Relaxed crystal structures

BeS (P42/mnm), relaxed in r2SCAN+rVV10:
{"group": "P4_2/mnm", "cell": {"a": 5.891, "c": 3.456}, "sites": [["Be", "4g", 0.3312, 0.6688, 0], ["S", "4f", 0.3083, 0.3083, 0]]}
